Relaxed structures: Pmmn Cu3Ge(100) on P42/mnm TiO2(101)

1 cell of Cu3Ge(100) on 1 of TiO2(101), with [001] along [010]; the film is strained by +4.6% and +1.5% in the plane and −2.5% along its normal. The learned potential PET-MAD placed the film on the substrate, for up to three pairs of terminations. DFT then relaxed up to 6 Å on each side of the interface, with the rest of the substrate held and the rest of the film rigid, and the same atoms of each slab alone.

The interface (18 Cu, 6 Ge, 32 O and 16 Ti atoms), relaxed in r2SCAN+rVV10:
72
Lattice="4.5875 0 0 0 5.4581 0 0 0 44.8" pbc="T T F"
O 0.961 1.795 6.921
O 1.33 4.523 6.922
Ti 0.228 0.342 7.726
Ti 2.066 3.07 7.726
O 3.197 1.435 8.366
O 3.683 4.165 8.367
O 0.923 0.213 9.399
O 1.37 2.943 9.399
Ti 2.401 1.361 10.079
Ti 4.48 4.089 10.077
O 3.674 2.569 10.868
O 3.206 5.298 10.868
O 1.404 1.347 11.836
O 0.891 4.076 11.838
Ti 0 2.554 12.605
Ti 2.294 5.283 12.605
O 3.689 0.998 13.361
O 3.192 3.727 13.361
O 0.898 2.507 14.334
O 1.396 5.237 14.334
Ti 0 0.952 15.09
Ti 2.294 3.681 15.09
O 3.192 2.125 15.847
O 3.689 4.854 15.847
O 0.898 0.905 16.82
O 1.396 3.634 16.82
Ti 2.294 2.078 17.576
Ti 0 4.807 17.576
O 3.192 0.522 18.332
O 3.689 3.251 18.332
O 1.396 2.032 19.305
O 0.898 4.761 19.305
Ti 2.294 0.476 20.062
Ti 0 3.205 20.062
O 3.687 1.657 20.82
O 3.18 4.387 20.825
O 1.383 0.439 21.792
O 0.892 3.165 21.794
Ti 0.035 1.597 22.56
Ti 2.241 4.357 22.55
O 3.669 0.054 23.287
O 3.184 2.78 23.273
O 0.885 1.586 24.284
O 1.36 4.305 24.274
Ti 2.376 2.601 24.923
Ti 4.496 5.321 25
O 3.255 1.229 25.716
O 3.557 3.943 25.733
Cu 3.195 1.35 27.671
Cu 3.162 4.004 27.653
Ge 1.002 5.447 27.66
Cu 0.93 2.694 27.866
Cu 1.747 1.242 29.732
Ge 3.869 2.69 29.705
Cu 1.749 4.147 29.721
Cu 4.055 5.407 29.656
Cu 3.245 1.319 31.734
Cu 0.943 2.693 31.685
Cu 3.243 4.064 31.735
Ge 0.994 5.419 31.767
Ge 3.966 2.691 33.729
Cu 1.73 1.319 33.767
Cu 1.73 4.066 33.768
Cu 4.04 5.424 33.774
Cu 0.902 2.694 35.745
Cu 3.266 1.384 35.762
Cu 3.272 4.008 35.761
Ge 1.045 5.424 35.806
Cu 1.714 4.012 37.748
Cu 4.003 5.427 37.728
Cu 1.714 1.378 37.752
Ge 3.976 2.696 37.916

The strained slab of Pmmn Cu3Ge(100) alone (18 Cu and 6 Ge atoms), relaxed in r2SCAN+rVV10:
24
Lattice="4.5875 0 0 0 5.4581 0 0 0 24" pbc="T T F"
Ge 0.975 5.42 6.788
Cu 3.245 1.284 6.952
Cu 0.972 2.69 6.979
Cu 3.247 4.097 6.951
Ge 3.924 2.691 8.91
Cu 1.692 1.267 8.957
Cu 1.694 4.115 8.956
Cu 4.035 5.419 8.977
Cu 3.227 1.335 10.974
Cu 0.934 2.692 10.959
Cu 3.228 4.045 10.975
Ge 1.011 5.419 11.017
Cu 1.707 1.316 13.014
Ge 3.942 2.689 12.976
Cu 1.707 4.063 13.015
Cu 4.016 5.421 13.021
Cu 3.243 1.381 15.009
Cu 0.878 2.691 14.992
Cu 3.248 4.005 15.009
Ge 1.022 5.421 15.053
Cu 1.69 1.375 16.999
Cu 1.69 4.009 16.995
Cu 3.979 5.425 16.976
Ge 3.953 2.694 17.163
